Relaxed point defects in Ga27As26N (P1)

Each is one defect in a periodic cell, named by the atoms that it adds and removes. Nearby atoms may have rearranged, and its site needn't be the most stable one. Unless it was free, the lattice is the bulk crystal's, which may come from another functional.

W in place of one Ga atom (As52Ga53N2W, charge +2, atomic moments summing to 0.9 μB), loosely relaxed in HSE06:
108
Lattice="-13.7637 0.0011 0.0001 -5.7343 13.1321 0.0014 -1.1463 -5.314 -13.2642" pbc="T T T"
As -13.784 5.416 -12.869
As -6.889 5.412 -12.873
Ga -18.34 4.664 -12.765
Ga -11.474 4.671 -12.788
As -11.464 2.262 -12.393
As -4.583 2.252 -12.384
Ga -16.04 1.427 -12.253
Ga -9.198 1.4 -12.284
Ga -13.745 -1.759 -11.751
As -16.06 -0.953 -11.767
As -9.168 -0.968 -11.782
Ga -6.842 -1.763 -11.748
As -13.774 -4.179 -11.421
As -6.894 -4.181 -11.429
Ga -17.199 8.204 -11.316
Ga -10.313 8.225 -11.316
As -17.191 5.778 -10.919
As -10.328 5.783 -10.935
Ga -14.933 4.894 -10.767
Ga -8.059 4.963 -10.776
Ga -12.623 1.709 -10.329
Ga -5.711 1.713 -10.29
As -14.934 2.465 -10.342
As -8.088 2.473 -10.283
As -5.727 -0.67 -9.855
As -12.662 -0.663 -9.839
Ga -10.269 -1.341 -9.586
Ga -3.302 -1.308 -9.516
As -16.043 9.32 -9.439
As -9.16 9.34 -9.446
Ga -13.771 8.427 -9.338
Ga -6.898 8.442 -9.327
As -13.758 5.997 -8.951
As -6.853 6.006 -8.953
Ga -18.301 5.206 -8.834
Ga -11.433 5.248 -8.848
As -4.522 2.77 -8.455
As -11.332 2.721 -8.439
Ga -16.058 1.65 -8.275
W -9.143 1.613 -8.25
N -2.322 -0.376 -7.983
N -9.244 -0.307 -8
Ga -7.157 -1.067 -7.886
Ga -14.149 -1.048 -7.881
As -19.577 9.634 -7.512
As -12.705 9.624 -7.513
Ga -17.261 8.803 -7.399
Ga -10.364 8.821 -7.406
As -17.228 6.378 -7.002
As -10.366 6.382 -6.995
Ga -14.954 5.495 -6.894
Ga -8.074 5.583 -6.904
As -8.108 3.073 -6.598
As -14.946 3.051 -6.543
Ga -5.711 2.31 -6.388
Ga -12.628 2.324 -6.349
Ga -10.279 -0.806 -6.177
Ga -3.313 -0.803 -6.245
As -12.671 -0.09 -6.126
As -5.74 -0.094 -6.117
As -16.062 9.925 -5.609
As -9.178 9.936 -5.606
Ga -13.803 9.032 -5.425
Ga -6.924 9.036 -5.436
As -13.803 6.615 -5.048
As -6.907 6.619 -5.029
Ga -11.495 5.865 -4.895
Ga -4.598 5.854 -4.911
As -4.596 3.443 -4.54
As -11.477 3.455 -4.53
Ga -16.043 2.63 -4.4
Ga -9.204 2.612 -4.347
As -9.175 0.198 -4.191
As -2.302 0.208 -4.202
Ga -13.754 -0.578 -3.976
Ga -6.852 -0.584 -3.983
As -12.642 10.146 -3.588
As -5.764 10.145 -3.589
Ga -17.215 9.411 -3.482
Ga -10.327 9.415 -3.488
As -17.209 6.987 -3.09
As -10.328 6.994 -3.085
Ga -14.928 6.148 -2.936
Ga -8.053 6.151 -2.928
As -14.925 3.746 -2.527
As -8.021 3.745 -2.535
Ga -12.624 2.939 -2.425
Ga -5.721 2.935 -2.435
Ga -3.438 -0.274 -2.06
As -12.626 0.518 -2.111
As -5.742 0.518 -2.114
Ga -10.325 -0.276 -2.043
As -16.061 10.461 -1.612
As -9.176 10.466 -1.619
Ga -13.767 9.658 -1.477
Ga -6.886 9.658 -1.478
As -13.777 7.254 -1.094
As -6.878 7.251 -1.082
Ga -11.472 6.476 -0.986
Ga -4.571 6.471 -0.982
As -11.468 4.062 -0.588
As -4.58 4.059 -0.591
Ga -9.179 3.242 -0.419
Ga -2.286 3.249 -0.4
As -9.175 0.824 -0.168
As -2.294 0.823 -0.174
Ga -13.766 0.018 -0.002
Ga -6.883 0.01 -0.009

W in place of one Ga atom (As52Ga53N2W, charge +1, atomic moments summing to 1.8 μB), relaxed in HSE06:
108
Lattice="-13.7637 0.0011 0.0001 -5.7343 13.1321 0.0014 -1.1463 -5.314 -13.2642" pbc="T T T"
As -13.781 5.418 -12.869
As -6.894 5.414 -12.871
Ga -18.344 4.661 -12.767
Ga -11.47 4.667 -12.779
As -4.587 2.249 -12.381
As -11.468 2.255 -12.399
Ga -16.047 1.432 -12.256
Ga -9.185 1.43 -12.263
As -16.059 -0.95 -11.765
As -9.173 -0.954 -11.778
Ga -13.739 -1.751 -11.743
Ga -6.848 -1.755 -11.741
As -13.774 -4.175 -11.421
As -6.893 -4.176 -11.426
Ga -17.2 8.201 -11.317
Ga -10.312 8.218 -11.312
As -17.193 5.775 -10.92
As -10.319 5.781 -10.927
Ga -14.932 4.893 -10.766
Ga -8.052 4.935 -10.767
Ga -12.619 1.726 -10.319
Ga -5.739 1.731 -10.288
As -14.936 2.462 -10.349
As -8.09 2.472 -10.314
As -12.652 -0.655 -9.835
As -5.733 -0.66 -9.848
Ga -10.254 -1.347 -9.571
Ga -3.309 -1.302 -9.514
As -16.045 9.318 -9.439
As -9.158 9.341 -9.444
Ga -13.772 8.43 -9.333
Ga -6.895 8.437 -9.325
As -13.758 6.008 -8.955
As -6.854 6.007 -8.953
Ga -18.306 5.197 -8.833
Ga -11.439 5.237 -8.841
As -11.366 2.762 -8.451
As -4.523 2.76 -8.452
W -9.188 1.574 -8.264
Ga -16.065 1.662 -8.279
N -9.215 -0.372 -7.985
N -2.321 -0.37 -7.983
Ga -7.168 -1.072 -7.879
Ga -14.145 -1.04 -7.881
As -19.577 9.639 -7.513
As -12.69 9.62 -7.512
Ga -17.261 8.8 -7.396
Ga -10.356 8.809 -7.399
As -17.23 6.374 -7.002
As -10.353 6.378 -6.997
Ga -14.954 5.496 -6.898
Ga -8.071 5.535 -6.906
As -8.099 3.052 -6.571
As -14.946 3.052 -6.539
Ga -12.625 2.339 -6.362
Ga -5.747 2.334 -6.392
Ga -10.26 -0.817 -6.183
Ga -3.318 -0.795 -6.246
As -12.657 -0.082 -6.131
As -5.739 -0.081 -6.122
As -16.058 9.918 -5.604
As -9.174 9.94 -5.606
Ga -13.796 9.028 -5.427
Ga -6.922 9.03 -5.437
As -13.798 6.611 -5.05
As -6.912 6.611 -5.04
Ga -4.602 5.845 -4.91
Ga -11.489 5.854 -4.902
As -11.477 3.447 -4.522
As -4.593 3.435 -4.54
Ga -16.045 2.635 -4.397
Ga -9.184 2.639 -4.39
As -9.177 0.213 -4.193
As -2.297 0.211 -4.202
Ga -13.747 -0.574 -3.985
Ga -6.856 -0.575 -3.991
As -5.761 10.147 -3.592
As -12.64 10.15 -3.589
Ga -17.213 9.406 -3.48
Ga -10.324 9.414 -3.489
As -17.211 6.983 -3.09
As -10.327 6.991 -3.091
Ga -14.927 6.147 -2.939
Ga -8.048 6.147 -2.932
As -14.925 3.746 -2.521
As -8.03 3.742 -2.532
Ga -12.625 2.942 -2.426
Ga -5.728 2.94 -2.436
Ga -3.438 -0.272 -2.06
As -12.625 0.519 -2.112
As -5.743 0.52 -2.115
Ga -10.321 -0.274 -2.05
As -16.06 10.463 -1.612
As -9.176 10.467 -1.616
Ga -13.764 9.657 -1.478
Ga -6.884 9.656 -1.48
As -13.776 7.252 -1.097
As -6.886 7.25 -1.088
Ga -11.471 6.475 -0.99
Ga -4.579 6.474 -0.98
As -11.468 4.062 -0.586
As -4.585 4.06 -0.587
Ga -9.174 3.25 -0.412
Ga -2.29 3.253 -0.396
As -9.176 0.827 -0.169
As -2.295 0.827 -0.172
Ga -13.765 0.017 -0.002
Ga -6.883 0.013 -0.006

W in place of one Ga atom (As52Ga53N2W, atomic moments summing to 2.5 μB), relaxed in HSE06:
108
Lattice="-13.7637 0.0011 0.0001 -5.7343 13.1321 0.0014 -1.1463 -5.314 -13.2642" pbc="T T T"
As -13.779 5.421 -12.867
As -6.897 5.428 -12.87
Ga -18.353 4.658 -12.77
Ga -11.463 4.672 -12.767
As -4.596 2.248 -12.368
As -11.462 2.259 -12.388
Ga -16.05 1.44 -12.25
Ga -9.164 1.46 -12.219
As -16.058 -0.945 -11.768
As -9.179 -0.944 -11.779
Ga -13.734 -1.737 -11.742
Ga -6.856 -1.748 -11.737
As -13.773 -4.165 -11.426
As -6.894 -4.169 -11.423
Ga -17.204 8.188 -11.318
Ga -10.312 8.223 -11.311
As -17.199 5.765 -10.922
As -10.316 5.798 -10.923
Ga -14.933 4.892 -10.762
Ga -8.053 4.917 -10.764
Ga -5.791 1.748 -10.282
Ga -12.59 1.752 -10.279
As -14.924 2.461 -10.346
As -8.123 2.507 -10.262
As -5.738 -0.653 -9.847
As -12.644 -0.646 -9.834
Ga -10.255 -1.377 -9.574
Ga -3.316 -1.291 -9.516
As -3.421 -3.78 -9.444
As -16.053 9.297 -9.445
Ga -13.775 8.426 -9.329
Ga -6.891 8.443 -9.327
As -13.753 6.009 -8.957
As -6.863 6.024 -8.955
Ga -18.322 5.194 -8.834
Ga -11.437 5.214 -8.837
As -11.306 2.787 -8.455
As -4.537 2.757 -8.452
Ga -16.073 1.674 -8.282
W -9.193 1.389 -8.24
N -9.21 -0.565 -7.96
N -2.323 -0.361 -7.984
Ga -7.166 -1.101 -7.875
Ga -14.143 -1.031 -7.883
As -19.577 9.646 -7.512
As -12.675 9.602 -7.508
Ga -17.263 8.793 -7.395
Ga -10.348 8.8 -7.395
As -17.236 6.367 -7.001
As -10.344 6.383 -7.004
Ga -14.955 5.495 -6.904
Ga -8.066 5.516 -6.899
As -8.134 3.067 -6.638
As -14.937 3.051 -6.542
Ga -5.801 2.349 -6.404
Ga -12.599 2.351 -6.409
Ga -10.26 -0.847 -6.173
Ga -3.323 -0.781 -6.248
As -12.65 -0.074 -6.138
As -5.744 -0.075 -6.127
As -16.063 9.895 -5.59
As -9.17 9.951 -5.608
Ga -13.794 9.02 -5.427
Ga -6.918 9.037 -5.432
As -13.794 6.604 -5.049
As -6.914 6.623 -5.039
Ga -4.61 5.847 -4.906
Ga -11.479 5.852 -4.913
As -4.607 3.433 -4.554
As -11.471 3.444 -4.536
Ga -16.053 2.645 -4.406
Ga -9.163 2.65 -4.446
As -9.175 0.219 -4.2
As -2.295 0.219 -4.203
Ga -13.741 -0.559 -3.994
Ga -6.856 -0.573 -3.996
As -12.638 10.151 -3.59
As -5.757 10.159 -3.59
Ga -17.214 9.398 -3.472
Ga -10.319 9.417 -3.49
As -17.214 6.978 -3.081
As -10.326 6.993 -3.091
Ga -14.925 6.151 -2.938
Ga -8.043 6.154 -2.927
As -8.035 3.742 -2.551
As -14.924 3.749 -2.526
Ga -5.731 2.947 -2.442
Ga -12.617 2.952 -2.44
Ga -10.313 -0.264 -2.056
Ga -3.437 -0.265 -2.06
As -12.62 0.53 -2.116
As -5.745 0.523 -2.115
As -16.059 10.47 -1.611
As -9.176 10.473 -1.613
Ga -13.763 9.662 -1.477
Ga -6.88 9.663 -1.478
As -13.775 7.256 -1.094
As -6.889 7.255 -1.074
Ga -11.463 6.487 -0.981
Ga -4.583 6.477 -0.971
As -11.466 4.069 -0.591
As -4.59 4.061 -0.586
Ga -9.166 3.263 -0.42
Ga -2.291 3.262 -0.4
As -9.177 0.836 -0.167
As -2.294 0.836 -0.173
Ga -13.762 0.025 -0.008
Ga -6.884 0.018 -0.004

W in place of one Ga atom (As52Ga53N2W, charge -1, atomic moments summing to 1.7 μB), loosely relaxed in HSE06:
108
Lattice="-13.7637 0.0011 0.0001 -5.7343 13.1321 0.0014 -1.1463 -5.314 -13.2642" pbc="T T T"
Ga -8.047 -5.297 -13.259
Ga -1.158 -5.288 -13.241
As -13.781 5.417 -12.857
Ga -18.359 4.644 -12.765
As -6.904 5.427 -12.848
Ga -11.465 4.659 -12.747
As -11.46 2.245 -12.374
As -4.589 2.238 -12.369
Ga -16.042 1.428 -12.249
Ga -9.149 1.469 -12.21
As -9.144 -0.956 -11.907
Ga -6.821 -1.752 -11.781
As -16.01 -0.964 -11.788
Ga -13.693 -1.747 -11.725
As -13.77 -4.176 -11.399
As -6.883 -4.172 -11.427
Ga -17.207 8.163 -11.268
Ga -10.309 8.2 -11.282
As -17.202 5.738 -10.91
As -10.32 5.771 -10.892
Ga -14.932 4.871 -10.75
Ga -8.055 4.877 -10.747
Ga -12.58 1.727 -10.253
Ga -5.809 1.759 -10.287
As -14.919 2.437 -10.34
As -8.15 2.479 -10.221
As -5.614 -0.654 -9.939
Ga -10.18 -1.452 -9.757
As -12.596 -0.671 -9.814
Ga -3.251 -1.304 -9.543
As -16.037 9.26 -9.423
As -9.143 9.339 -9.422
Ga -13.753 8.395 -9.329
Ga -6.886 8.421 -9.302
As -13.737 5.975 -8.949
As -6.876 5.998 -8.933
Ga -11.434 5.113 -8.81
Ga -18.326 5.205 -8.812
N -8.806 -0.604 -8.56
As -11.319 2.687 -8.393
As -4.553 2.76 -8.446
Ga -16.089 1.675 -8.276
W -9.199 1.15 -8.194
Ga -6.983 -1.182 -8.014
N -2.321 -0.363 -7.983
Ga -14.136 -1.027 -7.855
As -12.642 9.556 -7.506
As -19.578 9.65 -7.502
Ga -10.333 8.744 -7.381
Ga -17.231 8.888 -7.326
As -10.335 6.328 -7.002
As -17.239 6.428 -7.001
Ga -8.072 5.419 -6.879
Ga -14.976 5.526 -6.896
As -8.171 2.966 -6.606
As -15.005 3.089 -6.526
Ga -5.824 2.334 -6.403
Ga -12.688 2.374 -6.389
Ga -3.338 -0.788 -6.244
Ga -10.338 -0.309 -6.183
As -5.756 -0.094 -6.151
As -12.804 -0.029 -6.041
As -9.171 9.939 -5.607
As -16.057 10.181 -5.635
Ga -6.918 9.03 -5.425
Ga -13.871 9.1 -5.442
As -13.812 6.663 -5.057
As -6.921 6.606 -5.047
Ga -11.502 5.867 -4.909
Ga -4.605 5.866 -4.909
As -4.626 3.446 -4.563
As -11.491 3.456 -4.536
Ga -2.325 2.64 -4.392
Ga -9.168 2.654 -4.402
As -2.365 0.215 -4.165
Ga -6.896 -0.567 -4.004
As -9.207 0.251 -4.046
Ga -13.829 -0.556 -3.924
Ga -17.176 9.47 -3.551
As -12.652 10.157 -3.591
As -5.761 10.154 -3.58
Ga -10.334 9.423 -3.488
As -17.213 7.032 -3.098
As -10.342 7 -3.077
Ga -14.938 6.166 -2.953
Ga -8.046 6.18 -2.925
As -8.028 3.773 -2.567
Ga -5.736 2.952 -2.452
As -14.927 3.756 -2.539
Ga -12.624 2.952 -2.44
As -12.646 0.533 -2.078
As -5.782 0.528 -2.113
Ga -10.336 -0.262 -1.961
Ga -3.486 -0.266 -2.029
As -16.074 10.462 -1.601
As -9.19 10.467 -1.601
Ga -13.772 9.671 -1.474
Ga -6.881 9.675 -1.469
As -13.781 7.26 -1.099
As -6.893 7.275 -1.074
Ga -11.47 6.479 -0.965
Ga -4.58 6.499 -0.989
As -11.456 4.055 -0.592
As -4.56 4.068 -0.623
Ga -9.159 3.25 -0.479
Ga -2.272 3.251 -0.408
As -2.313 0.826 -0.151
As -9.192 0.839 -0.104

W in place of one Ga atom (As52Ga53N2W, charge -2, atomic moments summing to 0.9 μB), relaxed in HSE06:
108
Lattice="-13.7637 0.0011 0.0001 -5.7343 13.1321 0.0014 -1.1463 -5.314 -13.2642" pbc="T T T"
Ga -8.044 -5.29 -13.235
Ga -6.894 7.823 -13.234
Ga -18.371 4.669 -12.752
As -13.794 5.42 -12.848
As -6.933 5.404 -12.84
Ga -11.483 4.637 -12.748
As -11.49 2.226 -12.367
As -4.638 2.253 -12.368
Ga -16.101 1.439 -12.268
Ga -9.17 1.42 -12.259
Ga -13.778 -1.764 -11.812
As -16.055 -0.959 -11.836
As -9.213 -0.966 -11.814
Ga -6.882 -1.749 -11.739
As -13.782 -4.179 -11.402
As -6.887 -4.172 -11.399
Ga -10.315 8.181 -11.271
Ga -17.179 8.275 -11.217
As -10.341 5.746 -10.888
As -17.227 5.818 -10.906
Ga -8.087 4.808 -10.735
Ga -14.978 4.913 -10.744
As -15.014 2.481 -10.364
Ga -12.703 1.746 -10.273
Ga -5.838 1.726 -10.277
As -8.188 2.391 -10.259
As -5.535 -0.684 -9.955
As -12.811 -0.657 -9.908
Ga -3.206 -1.315 -9.561
Ga -10.368 -0.942 -9.549
As -10.319 -3.584 -9.432
As -9.135 9.321 -9.421
Ga -6.885 8.399 -9.3
Ga -13.84 8.49 -9.324
As -13.783 6.044 -8.953
As -6.891 5.964 -8.944
Ga -11.5 5.105 -8.819
Ga -18.334 5.197 -8.819
As -11.415 2.687 -8.447
As -4.586 2.749 -8.446
Ga -16.121 1.674 -8.278
W -9.188 1.018 -8.193
N -2.324 -0.365 -7.974
N -8.023 -0.225 -8.012
Ga -14.158 -1.023 -7.878
Ga -6.506 -1.302 -7.834
As -12.586 9.474 -7.475
As -19.575 9.645 -7.508
Ga -10.288 8.675 -7.368
Ga -17.215 8.9 -7.389
As -10.336 6.27 -7.004
As -17.259 6.442 -7.013
Ga -8.075 5.362 -6.887
Ga -15.003 5.525 -6.908
As -8.191 2.922 -6.609
As -15.026 3.085 -6.532
Ga -5.839 2.309 -6.393
Ga -12.713 2.355 -6.424
Ga -10.371 -0.422 -6.293
Ga -3.212 -0.796 -6.18
As -12.818 -0.051 -6.054
As -5.543 -0.084 -5.987
As -9.149 9.915 -5.597
As -16.068 10.139 -5.632
Ga -6.899 9.007 -5.431
Ga -13.863 9.096 -5.424
As -13.828 6.65 -5.062
As -6.932 6.584 -5.067
Ga -11.519 5.837 -4.913
Ga -4.613 5.856 -4.918
As -11.515 3.422 -4.554
As -4.635 3.437 -4.557
Ga -9.188 2.626 -4.409
Ga -2.331 2.64 -4.392
As -9.227 0.214 -4.112
As -2.293 0.219 -4.111
Ga -6.9 -0.566 -3.972
Ga -13.778 -0.561 -3.908
As -5.755 10.147 -3.58
As -12.648 10.156 -3.577
Ga -10.329 9.41 -3.486
Ga -17.176 9.455 -3.537
As -17.218 7.015 -3.107
As -10.351 6.985 -3.096
Ga -14.943 6.154 -2.951
Ga -8.058 6.155 -2.951
As -8.065 3.755 -2.563
Ga -5.768 2.963 -2.451
As -14.946 3.747 -2.525
Ga -12.636 2.939 -2.448
As -12.613 0.519 -2.061
As -5.785 0.538 -2.091
Ga -10.294 -0.256 -1.976
Ga -3.489 -0.268 -2.017
As -16.078 10.468 -1.593
As -9.198 10.463 -1.596
Ga -13.78 9.666 -1.464
Ga -6.889 9.662 -1.478
As -13.794 7.254 -1.097
As -6.916 7.261 -1.107
Ga -11.48 6.478 -0.974
Ga -4.603 6.504 -0.999
As -11.457 4.053 -0.619
As -4.625 4.079 -0.601
Ga -9.147 3.262 -0.436
Ga -2.342 3.252 -0.415
As -9.185 0.846 -0.097
As -2.316 0.824 -0.141

W in place of one Ga atom (As52Ga53N2W, charge +3), loosely relaxed in HSE06:
108
Lattice="-13.7637 0.0011 0.0001 -5.7343 13.1321 0.0014 -1.1463 -5.314 -13.2642" pbc="T T T"
As -13.783 5.416 -12.872
As -6.887 5.41 -12.878
Ga -18.337 4.672 -12.764
Ga -11.475 4.68 -12.793
As -11.459 2.27 -12.389
As -4.587 2.258 -12.391
Ga -16.043 1.42 -12.255
Ga -9.208 1.373 -12.309
Ga -13.748 -1.768 -11.755
Ga -6.833 -1.773 -11.757
As -16.059 -0.957 -11.769
As -9.16 -0.98 -11.783
As -13.773 -4.186 -11.42
As -6.891 -4.186 -11.431
Ga -17.195 8.21 -11.317
Ga -10.308 8.232 -11.317
As -17.187 5.783 -10.92
As -10.324 5.782 -10.936
Ga -14.929 4.903 -10.772
Ga -8.047 4.996 -10.777
Ga -12.663 1.666 -10.373
Ga -5.672 1.685 -10.294
As -14.946 2.472 -10.339
As -8.109 2.468 -10.265
As -5.724 -0.687 -9.858
As -12.66 -0.68 -9.832
Ga -10.261 -1.339 -9.589
Ga -3.295 -1.314 -9.519
As -16.041 9.326 -9.435
As -9.158 9.338 -9.445
Ga -13.769 8.44 -9.339
Ga -6.897 8.446 -9.326
As -13.767 6.011 -8.952
As -6.841 6.006 -8.945
Ga -18.288 5.213 -8.834
Ga -11.441 5.307 -8.846
As -4.53 2.776 -8.455
As -11.313 2.748 -8.446
Ga -16.064 1.638 -8.278
W -9.195 1.652 -8.281
N -2.323 -0.381 -7.984
N -9.224 -0.256 -7.997
Ga -14.157 -1.059 -7.879
Ga -7.142 -1.059 -7.882
As -19.576 9.63 -7.51
As -12.703 9.628 -7.512
Ga -17.258 8.808 -7.397
Ga -10.361 8.832 -7.405
As -17.226 6.383 -6.999
As -10.359 6.388 -6.979
Ga -14.952 5.509 -6.892
Ga -8.067 5.595 -6.903
As -8.13 3.036 -6.617
As -14.962 3.06 -6.556
Ga -5.695 2.295 -6.384
Ga -12.673 2.295 -6.289
Ga -10.27 -0.796 -6.171
Ga -3.307 -0.809 -6.244
As -12.669 -0.11 -6.127
As -5.733 -0.101 -6.11
As -16.059 9.933 -5.611
As -9.177 9.932 -5.6
Ga -13.802 9.037 -5.425
Ga -6.926 9.031 -5.437
As -13.806 6.622 -5.044
As -6.905 6.612 -5.021
Ga -11.503 5.876 -4.888
Ga -4.593 5.856 -4.91
As -4.6 3.447 -4.543
As -11.474 3.464 -4.533
Ga -16.046 2.623 -4.398
Ga -9.21 2.604 -4.332
As -9.172 0.195 -4.183
As -2.301 0.204 -4.203
Ga -13.76 -0.586 -3.97
Ga -6.849 -0.587 -3.978
As -12.643 10.145 -3.587
As -5.765 10.136 -3.59
Ga -17.213 9.414 -3.482
Ga -10.33 9.417 -3.485
As -17.207 6.99 -3.091
As -10.328 6.997 -3.078
Ga -14.928 6.149 -2.934
Ga -8.058 6.147 -2.925
As -14.927 3.747 -2.531
As -8.018 3.744 -2.536
Ga -12.632 2.932 -2.425
Ga -5.719 2.931 -2.435
Ga -3.438 -0.273 -2.06
As -12.627 0.512 -2.111
As -5.74 0.517 -2.115
Ga -10.327 -0.279 -2.037
As -16.061 10.46 -1.612
As -9.174 10.467 -1.619
Ga -13.767 9.659 -1.479
Ga -6.889 9.658 -1.481
As -13.78 7.257 -1.09
As -6.875 7.252 -1.084
Ga -11.48 6.467 -0.986
Ga -4.57 6.466 -0.987
As -11.467 4.056 -0.59
As -4.576 4.057 -0.596
Ga -9.179 3.234 -0.423
Ga -2.284 3.244 -0.403
As -9.17 0.82 -0.167
As -2.293 0.821 -0.175
Ga -13.767 0.018 -0.002
Ga -6.878 0.009 -0.011

W in place of one Ga atom (As52Ga53N2W, charge -3), loosely relaxed in HSE06:
108
Lattice="-13.7637 0.0011 0.0001 -5.7343 13.1321 0.0014 -1.1463 -5.314 -13.2642" pbc="T T T"
Ga -8.046 -5.286 -13.227
Ga -6.892 7.821 -13.232
As -13.79 5.421 -12.846
As -6.937 5.403 -12.836
Ga -11.478 4.632 -12.739
Ga -18.375 4.668 -12.75
As -11.479 2.219 -12.374
As -4.644 2.25 -12.365
Ga -16.107 1.437 -12.269
Ga -9.15 1.412 -12.256
Ga -13.776 -1.757 -11.815
As -16.057 -0.965 -11.843
As -9.214 -0.984 -11.833
Ga -6.887 -1.748 -11.744
As -13.777 -4.173 -11.407
As -6.879 -4.173 -11.395
Ga -10.309 8.172 -11.261
Ga -17.17 8.283 -11.19
As -10.321 5.736 -10.885
As -17.226 5.818 -10.904
Ga -8.07 4.761 -10.725
Ga -14.979 4.911 -10.743
As -15.017 2.478 -10.366
Ga -12.704 1.743 -10.282
Ga -5.865 1.726 -10.273
As -8.218 2.357 -10.235
As -5.535 -0.685 -9.958
As -12.813 -0.657 -9.909
Ga -3.21 -1.314 -9.565
Ga -10.343 -0.84 -9.547
As -10.314 -3.557 -9.425
As -9.131 9.321 -9.411
Ga -6.876 8.4 -9.301
Ga -13.848 8.497 -9.321
As -13.785 6.049 -8.955
As -6.895 5.97 -8.95
Ga -11.503 5.102 -8.822
Ga -4.581 5.192 -8.822
As -11.433 2.689 -8.449
As -4.597 2.744 -8.445
Ga -16.131 1.676 -8.279
W -9.216 1.02 -8.188
N -2.33 -0.364 -7.973
N -8.03 -0.216 -8.025
Ga -14.159 -1.018 -7.878
Ga -6.522 -1.286 -7.838
As -12.581 9.481 -7.474
As -19.572 9.646 -7.506
Ga -10.29 8.661 -7.363
Ga -17.201 8.909 -7.382
As -10.318 6.253 -7.01
As -17.261 6.44 -7.021
Ga -8.054 5.32 -6.889
Ga -15.004 5.527 -6.907
As -8.223 2.89 -6.623
As -15.034 3.085 -6.529
Ga -5.868 2.311 -6.4
Ga -12.717 2.356 -6.418
Ga -10.345 -0.338 -6.324
Ga -3.219 -0.791 -6.177
As -12.818 -0.05 -6.054
As -5.549 -0.081 -5.985
As -9.143 9.915 -5.602
As -16.061 10.165 -5.632
Ga -6.893 9.005 -5.43
Ga -13.868 9.101 -5.427
As -6.931 6.581 -5.076
As -13.822 6.651 -5.061
Ga -11.513 5.835 -4.921
Ga -4.612 5.861 -4.919
As -11.513 3.423 -4.552
As -4.645 3.439 -4.566
Ga -9.179 2.612 -4.42
Ga -2.343 2.638 -4.392
As -9.224 0.2 -4.085
As -2.287 0.215 -4.105
Ga -6.9 -0.567 -3.96
Ga -13.77 -0.558 -3.908
As -12.644 10.15 -3.574
As -5.75 10.147 -3.579
Ga -10.325 9.408 -3.491
Ga -17.166 9.458 -3.549
As -17.224 7.019 -3.096
As -10.358 6.983 -3.089
Ga -14.948 6.154 -2.956
Ga -8.059 6.156 -2.961
As -8.064 3.754 -2.581
Ga -12.632 2.934 -2.45
Ga -5.769 2.963 -2.455
As -14.944 3.745 -2.534
As -12.606 0.516 -2.054
As -5.781 0.538 -2.081
Ga -10.278 -0.252 -1.956
Ga -3.487 -0.27 -2.014
As -16.08 10.463 -1.591
As -9.198 10.458 -1.595
Ga -13.78 9.668 -1.462
Ga -6.885 9.663 -1.48
As -13.801 7.254 -1.102
As -6.923 7.262 -1.12
Ga -11.485 6.472 -0.967
Ga -4.611 6.5 -0.993
As -11.447 4.044 -0.622
As -4.621 4.072 -0.603
Ga -9.129 3.262 -0.454
Ga -2.34 3.248 -0.423
As -9.187 0.849 -0.075
As -2.318 0.821 -0.136
